Relaxed surfaces of TcY7Si8O28 (P1)

Miller indices refer to the conventional cell with roughly a = 10.0 Å, b = 8.0 Å, c = 7.3 Å, alpha = 89.8°, beta = 108.9°, gamma = 90.2°. A slab's termination, or an adsorbate's site, needn't be the most stable one. Unless it was free, the lattice is the bulk crystal's, which may come from another functional.

A (001) slab (56 O, 16 Si, 2 Tc and 14 Y atoms, net moment 8 μB), relaxed in r2SCAN with the first 32 atoms held:
88
Lattice="8.0315 0 0 -0.0505 9.9922 0 0 0 28.8516" pbc="T T F"
O 5.826 0.914 11.989
O 5.989 5.868 12.065
O 1.824 0.341 12.274
O 1.93 5.442 12.256
Y 7.919 4.44 12.649
Y 3.991 9.496 12.638
Y 4.026 4.444 12.687
Tc 7.973 9.353 12.746
O 6.088 8.366 13.092
O 6.02 3.286 13.167
Si 6.046 1.697 13.421
Si 6.034 6.787 13.469
O 7.423 0.999 13.967
O 7.358 6.167 14.14
O 4.767 1.139 14.226
O 4.694 6.224 14.166
O 0.666 3.806 14.634
O 3.308 8.838 14.625
O 3.33 3.834 14.69
O 0.648 8.764 14.748
Si 1.985 3.245 15.363
Si 2.022 8.21 15.36
O 2.011 1.681 15.718
O 2.045 6.646 15.694
Y 0.083 0.482 16.145
Y 0.052 5.593 16.145
Y 3.975 0.546 16.186
Y 3.986 5.539 16.168
O 6.046 4.598 16.593
O 5.974 9.652 16.567
O 1.957 4.151 16.786
O 2.063 9.093 16.788
O 0.562 1.331 7.736
O 3.317 1.358 7.797
O 0.471 6.332 7.8
O 3.248 6.258 7.846
Si 1.933 0.713 8.273
Si 1.833 5.7 8.345
O 1.895 9.107 8.612
O 1.828 4.115 8.734
Y 8.015 2.796 9.24
Y -0.007 7.934 9.214
Y 3.748 7.857 9.24
Y 3.718 2.896 9.274
O 5.839 2.079 9.583
O 5.9 7.009 9.61
O 1.897 1.496 9.839
O 1.824 6.589 9.863
O 7.179 9.841 10.002
O 7.276 4.735 10.248
O 4.465 9.765 10.242
Si 5.881 0.635 10.335
O 4.54 4.765 10.339
Si 5.927 5.597 10.402
Si 1.843 1.742 11.464
Si 1.909 6.841 11.483
O 0.489 2.604 11.56
O 3.295 7.656 11.589
O 0.552 7.751 11.643
O 3.211 2.587 11.672
O 7.385 7.437 17.105
O 7.409 2.343 17.196
O 4.646 7.376 17.211
O 4.665 2.376 17.316
Si 6.02 8.235 17.333
Si 6.058 3.204 17.368
Si 2.042 4.432 18.44
Si 1.948 9.359 18.45
O 0.653 0.246 18.5
O 3.421 5.256 18.544
O 0.689 5.322 18.607
O 3.354 0.212 18.702
O 5.899 8.543 18.927
O 6.13 3.461 18.996
O 2.063 3.02 19.238
O 1.909 7.933 19.259
Y 7.959 2.122 19.546
Y 4.226 2.162 19.616
Y 4.195 7.154 19.558
Tc 0.04 6.978 19.713
O 6.266 5.952 20.091
O 6.142 0.854 20.233
Si 6.097 9.222 20.442
Si 6.177 4.348 20.49
O 7.542 8.54 20.807
O 7.525 3.684 21.025
O 4.742 3.835 20.986
O 4.796 8.566 21.108

A (1-10) slab (56 O, 16 Si, 2 Tc and 14 Y atoms, net moment 8 μB), relaxed in r2SCAN with the first 37 atoms held:
88
Lattice="7.3768 0 0 3.084 12.4109 0 0 0 28.5703" pbc="T T F"
Y 7.511 4.477 11.931
Si 9.094 7.496 11.999
Y 9.026 10.568 11.982
Si 5.643 1.714 12.281
O 2.233 3.965 12.462
O 5.353 8.247 12.513
O 7.99 8.542 12.63
O 6.666 10.606 12.717
O 5.502 0.201 12.811
O 4.182 2.373 12.751
O 6.855 2.519 12.965
Si 6.544 9.075 13.229
O 2.489 6.981 13.349
Y 3.188 0.198 13.59
Si 3.131 3.345 13.643
Y 4.729 6.396 13.699
O 7.046 5.665 13.764
O 2.487 9.922 14.164
O 4.171 12.123 14.163
O 2.33 2.206 14.46
O 3.976 4.378 14.534
O 6.562 8.84 14.806
Si 3.356 11.011 14.998
Y 7.629 1.783 15.07
Tc 9.255 8.066 15.076
Si 7.298 5.428 15.335
O 3.976 7.564 15.522
O 7.021 11.855 15.635
O 5.312 1.772 15.789
O 7.277 3.886 15.816
O 9.703 12.036 15.838
O 5.827 5.93 15.94
O 8.527 6.279 15.981
O 4.218 10.445 16.232
Si 5.146 0.253 16.322
Y 4.826 3.818 16.614
Y 6.315 9.919 16.682
O 7.803 4.997 7.944
O 7.471 12.001 7.981
O 6.569 2.439 8.204
Si 7.339 3.707 8.831
Tc 6.076 0.567 8.909
O 7.122 9.156 8.948
Y 7.368 6.802 9.024
Si 7.208 10.809 9.043
O 0.585 0.419 9.521
O 3.685 4.628 9.695
O 5.224 6.951 9.708
O 5.687 11.02 9.765
O 6.368 4.696 9.869
O 1.029 3.332 10.019
O 8.496 11.219 10.012
Si 4.921 5.414 10.259
Y 3.063 2.777 10.615
Y 4.73 9.016 10.558
Si 4.617 12.071 10.552
O 5.371 1.905 10.701
O 8.294 6.46 11.049
O 2.653 8.469 11.107
O 3.79 10.919 11.366
O 2.407 0.682 11.451
O 5.093 5.34 11.865
O 8.668 9.052 16.69
Si 4.754 6.932 16.768
O 0.986 1.326 17.267
O 2.702 3.448 17.267
O 3.877 5.873 17.611
O 5.623 7.917 17.687
O 5.381 0.103 17.926
Y 1.767 5.375 17.954
Y 3.486 11.614 18.009
Si 1.857 2.367 18.161
Si 8.918 8.947 18.315
O 5.554 3.198 18.478
O 5.46 11.031 18.665
O 8.693 7.402 18.836
O 7.483 9.624 18.765
O 2.776 9.761 18.83
O 8.202 3.478 18.897
O 2.77 1.695 19.266
Si 6.658 3.664 19.587
Y 6.548 7.499 19.641
O 6.713 5.304 19.71
Y 4.771 1.247 19.774
Si 6.488 10.533 19.85
O 7.301 11.705 20.54
O 6.341 2.601 20.737
O 5.972 9.254 20.697

A (110) slab (56 O, 16 Si, 2 Tc and 14 Y atoms, net moment 8 μB), relaxed in r2SCAN with the first 37 atoms held:
88
Lattice="7.3768 0 0 3.408 12.3915 0 0 0 28.5555" pbc="T T F"
O 5.502 4.578 11.81
Si 1.516 2.371 11.93
Y 3.188 5.347 11.938
Y 4.891 11.649 11.963
Si 5.146 8.052 12.325
O 5.281 1.491 12.447
O 8.463 5.834 12.51
O 7.208 11.596 12.695
O 2.581 1.394 12.785
O 5.267 9.585 12.796
O 6.618 7.473 12.866
O 3.937 7.244 13.012
Si 4.052 0.715 13.182
O 8.021 2.944 13.155
Y 7.673 9.594 13.571
Y 5.942 3.431 13.692
Si 7.649 6.478 13.742
O 3.582 4.162 13.774
O 4.138 12.147 14.089
O 9.772 10.036 14.162
O 8.511 7.604 14.5
O 6.78 5.479 14.683
O 4.031 0.941 14.781
Y 1.58 1.718 14.978
Si 3.293 11.101 14.965
Y 3.231 7.964 15.092
Si 3.46 4.42 15.367
O 6.927 2.314 15.564
O 7.017 10.299 15.67
O 4.906 3.742 15.797
O 4.344 10.064 15.78
O 3.478 5.938 15.854
O 5.653 7.925 15.915
O 2.269 3.58 16.069
O 9.869 11.724 16.221
Si 5.805 9.493 16.354
Tc 6.171 6.08 16.661
O 2.648 4.657 7.935
O 6.404 10.314 7.926
O 4.06 7.116 8.111
O 3.107 0.736 8.634
Si 3.265 5.905 8.759
Y 4.742 9.055 8.858
Si 6.614 11.535 8.948
Y 3.253 2.875 8.974
O 2.765 9.653 9.353
O 4.297 4.922 9.716
O 6.99 5.115 9.708
O 8.172 11.506 9.715
O 5.499 2.698 9.797
O 2.307 6.404 10.023
O 5.506 11.074 10.069
Si 5.74 4.303 10.232
Si 9.152 10.301 10.407
Tc 6.097 0.792 10.515
Y 7.676 6.926 10.66
O 5.384 7.863 10.722
O 0.64 1.321 11.047
O 2.386 3.346 11.005
O 8.333 9.212 11.297
O 10.035 11.421 11.299
Si 6.021 2.948 16.73
O 2.09 0.686 16.821
Y 7.745 12.265 16.768
O 8.316 6.425 17.328
O 2.672 8.511 17.347
O 6.831 4.131 17.511
O 5.219 1.922 17.683
O 5.596 9.727 17.95
Y 1.637 4.462 17.963
Y 3.283 10.651 18.018
Si 9.205 7.448 18.235
Si 1.846 0.876 18.424
O 5.515 6.584 18.401
O 8.671 11.178 18.685
O 3.298 0.235 18.902
O 2.095 2.442 18.902
O 2.853 6.276 18.902
O 0.606 0.068 18.953
O 8.316 8.089 19.384
Si 4.409 6.097 19.541
Y 4.308 2.307 19.666
O 4.402 4.483 19.762
Y 6.312 8.595 19.784
Si 7.713 11.687 19.93
O 4.77 7.2 20.643
O 6.891 10.512 20.606
O 4.893 0.555 20.753

A (011) slab (56 O, 16 Si, 2 Tc and 14 Y atoms, net moment 8 μB), relaxed in r2SCAN with the first 31 atoms held:
88
Lattice="9.9924 0 0 -2.3558 10.5348 0 0 0 26.1742" pbc="T T F"
Si 6.797 0.847 11.096
O 0.257 8.23 11.275
O 5.379 8.248 11.411
Y 0.566 4.212 11.748
Y 2.084 9.434 11.721
Y 5.559 4.173 11.758
Tc 6.997 9.44 11.846
Si -0.616 7.179 12.124
Si 4.469 7.12 12.17
O 1.002 0.157 12.37
O 6.171 0.301 12.473
O 7.969 7.751 12.709
O 3.076 7.64 12.782
O 7.41 4.374 12.968
O 2.388 4.42 13.065
O 5.282 6.15 13.165
O 0.209 6.308 13.206
O -0.33 2.932 13.387
O 4.608 2.914 13.438
O 1.447 10.168 13.722
O 6.405 10.238 13.812
Si 3.212 3.431 14.046
Si 8.24 3.423 13.981
Y 7.12 6.334 14.447
Y 0.481 1.083 14.457
Y 5.593 1.087 14.454
Y 2.068 6.358 14.49
O 7.439 2.224 14.662
O 2.356 2.293 14.796
O 8.522 4.561 15.147
Si 5.844 9.616 15.178
O 9.701 0.198 7.813
O 4.794 0.236 7.889
O -0.508 8.851 7.967
O 4.486 8.847 8.154
O -1.17 5.83 8.44
O 3.888 5.849 8.418
Si -1.81 9.551 8.542
Si 3.164 9.546 8.65
Y 5.504 7.232 9.135
Y 0.37 7.274 9.119
Y 9.522 1.704 9.31
Y 4.491 1.739 9.371
O 7.295 8.473 9.37
O 2.19 8.527 9.468
Si 3.281 5.216 9.736
O 1.087 0.054 9.807
Si 8.257 5.157 9.758
O 8.888 3.676 10.04
O 3.875 3.718 10.068
O 6.679 5.305 10.069
O 1.706 5.37 10.061
O 3.555 10.472 10.066
O 6.267 2.318 10.681
O 1.17 2.308 10.801
O 8.389 0.601 10.901
O 4.172 6.078 10.924
O 3.34 0.752 10.984
O -0.893 6.002 10.983
Si 1.734 0.814 11.075
Si 0.881 9.682 15.13
O 3.5 4.498 15.297
O 4.266 9.744 15.402
O -0.697 9.842 15.411
O 1.423 8.211 15.584
O 6.467 8.172 15.565
O 4.138 0.089 16.137
O 9.032 0.027 16.218
O 5.99 5.048 16.238
O 0.902 5.175 16.217
O 3.846 6.805 16.206
O -1.28 6.801 16.306
Si -0.698 5.278 16.443
Si 4.4 5.292 16.518
O 0.388 2.032 16.695
O 5.524 2.057 16.728
Y 3.121 8.744 16.937
Y 2.203 3.283 17.004
Y -1.869 8.826 16.958
Tc 7.075 3.327 17.198
Si 4.543 1.011 17.543
Si 9.388 1.054 17.534
O 8.63 4.5 17.687
O 3.75 4.657 17.814
O 3.209 1.692 18.035
O 8.046 1.799 17.996
O 2.905 10.345 18.34
O -2.259 10.42 18.398
